Relaxed surfaces of CdAs2Sn (P3m1)

Miller indices refer to the conventional cell with roughly a = 4.3 Å, c = 7.0 Å. A slab's termination, or an adsorbate's site, needn't be the most stable one. Unless it was free, the lattice is the bulk crystal's, which may come from another functional.

A (12-31) slab (16 As, 8 Cd and 8 Sn atoms), relaxed in r2SCAN+rVV10 with the first 12 atoms held:
32
Lattice="8.2526 0 0 -2.6321 9.9139 0 0 0 24.8545" pbc="T T F"
Sn 6.655 2.777 10.456
Cd 4.492 6.811 10.752
As 2.827 4.947 11.337
As 0.833 8.885 11.595
Sn 0.65 6.182 11.839
Cd 1.12 0.301 12.135
As 5.076 8.351 12.72
As 5.713 2.376 12.977
Sn 2.898 9.586 13.221
Cd 3.368 3.705 13.517
As 1.703 1.842 14.102
As -0.291 5.78 14.36
As -0.102 8.406 7.526
Sn 0.117 5.768 7.89
As 3.649 7.739 8.299
As 4.88 1.985 8.687
As 2.751 5.514 8.715
Cd -2.259 8.916 8.806
Sn 1.733 9.332 9.113
As 0.478 1.423 9.803
Cd 2.696 2.671 9.853
As -1.319 5.454 10.217
Sn -0.498 3.112 14.546
Cd 5.651 7.077 14.954
As 3.634 5.456 15.406
As 1.901 9.067 15.675
Cd 2.048 0.196 16.027
Sn 1.396 6.412 16.454
Cd 4.936 3.719 16.619
Sn 6.778 0.026 16.691
As 7.149 2.564 17.104
As -2.156 8.46 17.24

A (11-20) slab (14 As, 7 Cd and 7 Sn atoms), relaxed in r2SCAN+rVV10:
28
Lattice="7.0393 0 0 0 7.4606 0 0 0 27.3022" pbc="T T F"
As 6.27 4.743 6.71
As 2.793 0.049 7.269
Cd 0.216 6.955 7.649
Sn 4.068 5.315 7.746
Cd 6.965 3.806 9.103
As 6.343 1.281 9.249
Sn 3.775 1.239 9.414
As 2.709 3.755 9.435
Cd 6.979 0.057 11.45
As 6.394 4.974 11.395
As 2.709 0.031 11.571
Sn 3.83 5.019 11.559
Sn 3.85 1.272 13.651
As 6.404 1.282 13.651
As 2.718 3.749 13.651
Cd 6.983 3.818 13.651
As 2.709 0.031 15.731
Sn 3.83 5.019 15.743
Cd 6.979 0.057 15.852
As 6.394 4.974 15.907
Sn 3.775 1.239 17.888
As 2.709 3.755 17.867
As 6.343 1.281 18.053
Cd 6.965 3.806 18.2
Sn 4.068 5.315 19.557
Cd 0.216 6.955 19.653
As 2.793 0.049 20.033
As 6.27 4.743 20.592

A (0001) slab (4 As, 2 Cd and 2 Sn atoms), relaxed in r2SCAN+rVV10 with the first 4 atoms held:
8
Lattice="4.3074 0 0 -2.1537 3.7303 0 0 0 25.7094" pbc="T T F"
As 0 2.487 10.846
Cd 0 0 11.48
As 0 0 14.229
Sn 0 2.487 15.333
As 0 0 7.117
Sn 0 2.487 8.239
As 0 2.487 17.964
Cd 0 0 18.143

A (10-16) slab (40 As, 20 Cd and 20 Sn atoms), relaxed in r2SCAN+rVV10 with the first 36 atoms held:
80
Lattice="8.6148 0 0 0 23.4627 0 0 0 27.4258" pbc="T T F"
Cd 0 2.11 11.282
Cd 4.307 2.11 11.282
As 0 10.052 11.667
As 4.307 10.052 11.667
Sn 0 12.756 11.974
Sn 4.307 12.756 11.974
As 0 20.638 12.17
As 4.307 20.638 12.17
Cd 2.154 22.015 12.402
Cd 6.461 22.015 12.402
As 2.154 6.494 12.786
As 6.461 6.494 12.786
Sn 2.154 9.197 13.093
Sn 6.461 9.197 13.093
As 2.154 17.08 13.289
As 6.461 17.08 13.289
Cd 0 18.456 13.521
Cd 4.307 18.456 13.521
As 0 2.935 13.905
As 4.307 2.935 13.905
Sn 0 5.639 14.212
Sn 4.307 5.639 14.212
As 0 13.521 14.408
As 4.307 13.521 14.408
Cd 2.154 14.898 14.64
Cd 6.461 14.898 14.64
As 2.154 22.84 15.024
As 6.461 22.84 15.024
Sn 2.154 2.08 15.331
Sn 6.461 2.08 15.331
As 2.154 9.963 15.528
As 6.461 9.963 15.528
Cd 0 11.339 15.759
Cd 4.307 11.339 15.759
As 0 19.281 16.143
As 4.307 19.281 16.143
As 4.182 0.166 7.242
As 8.485 0.181 7.271
Sn 4.68 2.847 7.299
As 6.411 20.06 8.331
Sn 7.307 2.24 8.441
As 2.104 20.348 8.355
Sn 6.299 22.659 8.559
Sn 2.055 23.005 8.738
As 8.536 4.325 9.426
As 4.264 16.889 9.445
As 8.606 16.896 9.431
As 4.257 4.175 9.63
Sn 4.232 19.54 9.811
Sn 8.606 19.548 9.816
Cd 6.406 5.134 10.518
As 2.152 13.46 10.51
As 6.455 13.475 10.509
Cd 2.072 4.783 10.676
As 6.442 0.678 10.8
Sn 2.13 16.125 10.884
Sn 6.443 16.15 10.873
As 2.145 0.721 11.073
Sn 0.006 21.895 16.436
Cd 2.165 7.648 16.517
Cd 6.438 7.651 16.519
Sn 4.302 21.933 16.461
As 4.302 6.285 16.747
As 8.609 6.333 16.735
As 1.145 15.949 16.984
As 7.459 15.953 16.984
Sn 2.086 18.397 17.581
Sn 6.528 18.402 17.58
Cd 4.302 3.914 17.666
Cd 8.606 3.976 17.657
As 2.127 2.623 17.894
As 6.474 2.62 17.898
Cd 2.117 0.211 18.792
Cd 6.498 0.209 18.795
As 0 22.287 19.031
As 4.307 22.388 19.037
Cd 8.614 19.778 19.931
Cd 4.306 19.906 19.918
As 2.2 18.406 20.14
As 6.413 18.409 20.14

A (01-14) slab (14 As, 7 Cd and 7 Sn atoms), relaxed in r2SCAN+rVV10 with the first 13 atoms held:
28
Lattice="4.3074 0 0 0 16.4984 0 0 0 27.8096" pbc="T T F"
As 2.154 7.599 11.477
Cd 2.154 10.119 11.965
Sn 0 3.137 12.194
As 2.154 1.541 12.662
As 0 10.973 13.069
Cd 0 13.493 13.556
Sn 2.154 6.51 13.785
As 0 4.915 14.253
As 2.154 14.347 14.66
Cd 2.154 0.368 15.148
Sn 0 9.884 15.377
As 2.154 8.289 15.845
As 0 1.222 16.252
As 2.154 0.376 8.153
Cd 0 15.508 8.426
Cd 2.154 2.797 9.068
As 0 4.044 9.729
Cd 0 6.448 10.698
Sn 2.154 16.164 10.794
As 0 14.583 10.988
Cd 0 3.785 16.935
Sn 2.154 13.095 16.909
As 0 11.534 17.463
As 2.154 4.855 18.105
Sn 0 16.259 18.384
As 2.154 14.751 19.01
Sn 2.154 2.788 19.483
As 0 1.495 20.457

A (01-13) slab (14 As, 7 Cd and 7 Sn atoms), relaxed in r2SCAN+rVV10 with the first 14 atoms held:
28
Lattice="4.3074 0 0 -2.1537 13.2208 0 0 0 29.9285" pbc="T T F"
As 2.154 7.028 12.361
Sn 0 2.511 12.535
As 2.154 0.871 12.808
Cd 2.154 9.47 13.149
As 0 10.185 14.347
Sn 2.154 5.669 14.521
As 0 4.028 14.794
Cd 0 12.628 15.135
As 0 0.122 16.333
Sn 0 8.826 16.508
As 2.154 7.186 16.78
Cd 0 2.564 17.121
As 2.154 3.279 18.319
Sn 2.154 11.984 18.494
As 2.154 0.236 8.204
Cd 2.154 12.067 8.3
Cd 2.154 2.538 9.397
As 0 3.704 10.193
As 2.154 10.853 10.742
Sn 0 12.443 10.739
Cd 0 5.977 11.452
As 0 10.292 18.797
Cd 2.154 5.778 19.235
Sn 2.154 1.662 20.329
As 0 6.722 20.534
As 0 0.094 20.788
Sn 0 4.545 21.713
As 2.154 3.164 22.565

A (10-10) slab (8 As, 4 Cd and 4 Sn atoms), relaxed in r2SCAN+rVV10 with the first 8 atoms held:
16
Lattice="4.3074 0 0 0 7.0393 0 0 0 26.8144" pbc="T T F"
As 2.154 2.744 10.92
Cd 2.154 7.034 10.92
Sn 0 3.848 12.164
As 0 6.4 12.164
As 0 2.744 14.651
Cd 0 7.034 14.651
Sn 2.154 3.848 15.894
As 2.154 6.4 15.894
As 0 3.044 7.084
Cd 0 0.564 7.765
Sn 2.154 3.812 8.431
As 2.154 6.381 8.394
As 2.154 2.714 18.349
Cd 2.154 6.877 18.476
Sn 0 4.135 19.078
As 0 6.416 20.006

A (10-13) slab (14 As, 7 Cd and 7 Sn atoms), relaxed in r2SCAN+rVV10 with the first 12 atoms held:
28
Lattice="4.3074 0 0 2.1537 13.2208 0 0 0 28.0679" pbc="T T F"
As 2.154 8.367 11.162
Cd 2.154 0.588 12.808
Sn 4.307 7.902 12.759
As 2.154 12.419 12.933
As 4.307 5.209 13.149
Sn 2.154 4.744 14.745
Cd 2.154 10.651 14.794
As 4.307 9.261 14.919
As 2.154 2.052 15.135
Sn 4.307 1.587 16.731
Cd 4.307 7.493 16.78
As 2.154 6.103 16.906
As 4.307 2.403 7.618
As 4.307 4.831 8.242
Sn 2.154 1.366 9.006
As 4.307 11.81 9.039
Cd 2.154 5.857 9.489
Sn 2.154 11.252 10.632
Cd 4.307 3.957 10.789
As 2.154 2.606 11.262
As 2.154 12.197 16.992
Cd 2.154 4.034 18.433
Sn 4.307 11.593 18.474
As 4.307 9.066 19.022
As 4.307 2.722 19.092
Cd 4.307 0.484 20.46
Sn 2.154 9.704 20.783
As 4.307 12.248 21.003

A (01-12) slab (12 As, 6 Cd and 6 Sn atoms), relaxed in r2SCAN+rVV10 with the first 12 atoms held:
24
Lattice="4.3074 0 0 0 10.2573 0 0 0 30.3508" pbc="T T F"
Cd 0 5.423 12.31
Sn 0 1.428 12.921
As 2.154 10.023 12.87
As 2.154 5.892 13.624
Cd 2.154 8.136 14.87
As 0 2.479 15.43
Sn 2.154 4.141 15.481
As 0 8.606 16.184
Cd 0 0.592 17.43
As 2.154 5.192 17.99
Sn 0 6.854 18.041
As 2.154 1.061 18.744
Cd 0 8.974 8.06
As 2.154 0.087 8.286
Cd 2.154 2.148 9.905
As 0 7.26 10.221
Sn 2.154 8.822 10.527
As 0 3.117 10.942
Cd 2.154 3.346 20.121
Sn 2.154 9.333 20.393
As 0 7.686 20.554
As 0 3.991 21.592
Sn 0 1.623 22.309
As 2.154 0.1 22.88

A (11-25) slab (18 As, 9 Cd and 9 Sn atoms), relaxed in r2SCAN+rVV10 with the first 16 atoms held:
36
Lattice="7.4606 0 0 3.7303 12.8652 0 0 0 27.3982" pbc="T T F"
As 6.217 1.699 11.429
Sn 9.947 9.563 11.649
As 3.73 7.156 11.904
Cd 3.73 2.046 11.959
As 6.217 12.762 12.607
Sn 6.217 7.76 12.828
Cd 7.461 0.243 13.138
As 7.461 5.353 13.082
As 9.947 10.959 13.786
Sn 2.487 5.957 14.006
As 3.73 3.55 14.261
Cd 7.461 11.306 14.316
As 6.217 9.156 14.964
Sn 6.217 4.154 15.185
As 7.461 1.748 15.439
Cd 3.73 9.503 15.495
As 7.653 0.985 7.421
As 7.565 12.251 8.452
Sn 2.291 1.491 8.795
Sn 6.274 0.046 9.427
As 3.788 10.535 9.553
As 2.847 3.664 9.978
Sn 6.226 11.175 10.551
As 7.505 8.811 10.72
Cd 7.942 3.544 10.983
Sn 2.52 2.217 16.245
As 2.516 7.304 16.289
Cd 7.387 7.371 16.422
As 7.362 12.748 16.695
Sn 6.283 0.037 17.178
As 6.283 5.277 17.541
Cd 3.683 5.413 17.61
As 2.441 3.382 18.608
Cd 7.266 3.062 18.651
Cd 4.091 1.455 19.119
As 6.488 0.836 19.715

A (11-25) slab (28 As, 14 Cd and 14 Sn atoms), relaxed in r2SCAN+rVV10 with the first 14 atoms held:
56
Lattice="7.4606 0 0 3.7303 12.8652 0 0 0 33.2903" pbc="T T F"
As 6.217 9.156 14.964
Sn 6.217 4.154 15.185
As 7.461 1.748 15.439
Cd 3.73 9.503 15.495
As 2.487 7.354 16.143
Sn 2.487 2.352 16.363
As 7.461 12.81 16.617
Cd 7.461 7.701 16.673
As 6.217 5.551 17.321
Sn 6.217 0.549 17.541
As 3.73 11.008 17.796
Cd 3.73 5.898 17.851
As 2.487 3.748 18.499
Sn 6.217 11.612 18.72
As 7.612 0.683 7.425
As 7.501 12.195 8.497
Sn 2.183 1.417 8.774
Sn 9.93 12.844 9.502
As 3.717 10.46 9.638
As 2.676 3.692 9.816
Sn 6.173 11.109 10.583
As 7.47 8.744 10.732
Cd 7.842 3.545 10.974
As 6.127 1.701 11.455
Sn 9.924 9.381 11.729
Cd 3.597 2.222 11.818
As 3.726 6.978 11.854
As 6.2 12.811 12.558
Sn 6.162 7.709 12.816
Cd 7.42 0.225 13.138
As 7.477 5.314 13.095
As 9.905 10.923 13.809
Sn 2.512 5.945 13.993
As 3.72 3.531 14.261
Cd 7.408 11.355 14.288
Cd 7.457 4.086 19.04
As 7.479 9.249 18.992
As 6.135 1.954 19.693
Sn 9.963 9.866 19.915
As 3.75 7.5 20.095
Cd 3.648 2.423 20.403
As 2.548 0.088 20.942
Sn 6.244 7.957 21.063
Cd 7.463 0.381 21.193
As 7.477 5.629 21.235
Sn 2.52 6.14 22.088
As 9.99 11.163 22.182
Cd 7.401 11.112 22.358
As 3.644 3.855 22.623
Sn 6.353 3.836 23.015
As 6.315 9.036 23.448
Cd 3.74 9.288 23.48
As 2.46 7.284 24.463
Cd 7.316 6.858 24.607
Cd 4.21 5.49 25.046
As 6.526 4.63 25.585

A (21-34) slab (20 As, 10 Cd and 10 Sn atoms), relaxed in r2SCAN+rVV10 with the first 16 atoms held:
40
Lattice="10.2573 0 0 4.8309 10.0214 0 0 0 25.9084" pbc="T T F"
As 10.128 6.41 10.987
Cd 9.658 8.933 11.016
Sn 8.376 1.758 11.591
As 4.001 6.795 11.635
Cd 2.114 2.07 12.116
As 7.415 9.569 12.087
Sn 5.663 4.918 12.692
As 11.545 9.954 12.735
As 10.128 2.707 13.187
Cd 9.658 5.23 13.217
As 4.001 3.092 13.835
Sn 13.207 8.077 13.792
As 7.415 5.866 14.288
Cd 6.945 8.389 14.317
Sn 5.663 1.215 14.892
As 11.545 6.251 14.936
Sn 0.865 1.757 8.067
Sn 7.735 9.631 8.297
As 6.464 7.298 8.46
As 10.268 9.77 8.489
Cd 4.971 2.152 9.292
As 9.195 0.352 9.486
Sn 8.213 5.622 9.476
As 2.571 3.023 9.696
Cd 12.4 5.42 10.318
As 6.755 3.661 10.585
Sn 5.502 8.72 10.573
Cd 9.498 1.427 15.378
As 4.657 8.914 15.553
Sn 2.89 4.42 15.998
As 8.818 9.483 16.055
Cd 6.517 4.826 16.531
As 7.306 2.256 16.561
As 10.779 3.429 16.933
Sn 10.375 7.525 16.932
As 9.278 5.089 17.382
Cd 3.628 7.473 17.535
As 4.411 4.992 17.988
Cd 6.937 0.32 18.12
As 11.792 8.026 19.066

A (20-23) slab (28 As, 14 Cd and 14 Sn atoms), relaxed in r2SCAN+rVV10 with the first 22 atoms held:
56
Lattice="8.6148 0 0 2.1537 17.9846 0 0 0 24.6005" pbc="T T F"
As 2.154 9.98 10.361
As 6.461 9.98 10.361
Sn 2.154 2.239 10.561
Sn 6.461 2.239 10.561
As 2.154 14.39 10.689
As 6.461 14.39 10.689
Cd 4.307 5.506 11.57
Cd 8.615 5.506 11.57
As 4.307 17.812 11.821
As 8.615 17.812 11.821
Sn 4.307 10.07 12.021
Sn 8.615 10.07 12.021
As 2.154 4.237 12.149
As 6.461 4.237 12.149
Cd 2.154 13.338 13.03
Cd 6.461 13.338 13.03
As 4.307 7.659 13.281
As 8.615 7.659 13.281
Sn 2.154 17.902 13.481
Sn 6.461 17.902 13.481
As 4.307 12.068 13.609
As 8.615 12.068 13.609
Cd 2.147 15.272 6.884
As 8.251 15.02 7.229
As 4.653 15.02 7.276
Sn 8.218 4.074 7.415
As 4.333 12.603 7.411
As 8.577 12.599 7.394
Sn 5.335 4.211 8.275
As 4.297 1.887 8.96
As 8.593 1.851 9.002
As 8.536 6.199 9.023
As 4.261 6.411 8.984
Sn 2.14 12.39 9.06
Sn 6.463 12.38 9.075
Cd 1.987 7.612 9.182
Cd 6.475 7.654 9.179
Cd 8.611 15.609 9.846
Cd 4.308 15.648 9.899
Cd 2.328 3.319 14.589
Cd 6.825 3.541 14.582
As 6.661 15.523 14.656
As 2.447 15.617 14.723
Sn 2.235 7.648 14.965
Sn 6.387 7.652 14.953
As 8.603 1.752 15.422
As 3.564 1.156 15.663
Cd 4.316 10.474 15.699
Cd 8.608 10.478 15.698
Cd 6.145 1.072 16.115
As 3.115 5.384 16.124
As 5.517 5.364 16.099
Sn 8.831 16.205 16.133
Sn 4.688 16.524 16.355
As 6.472 9.442 16.794
As 2.145 9.466 16.783
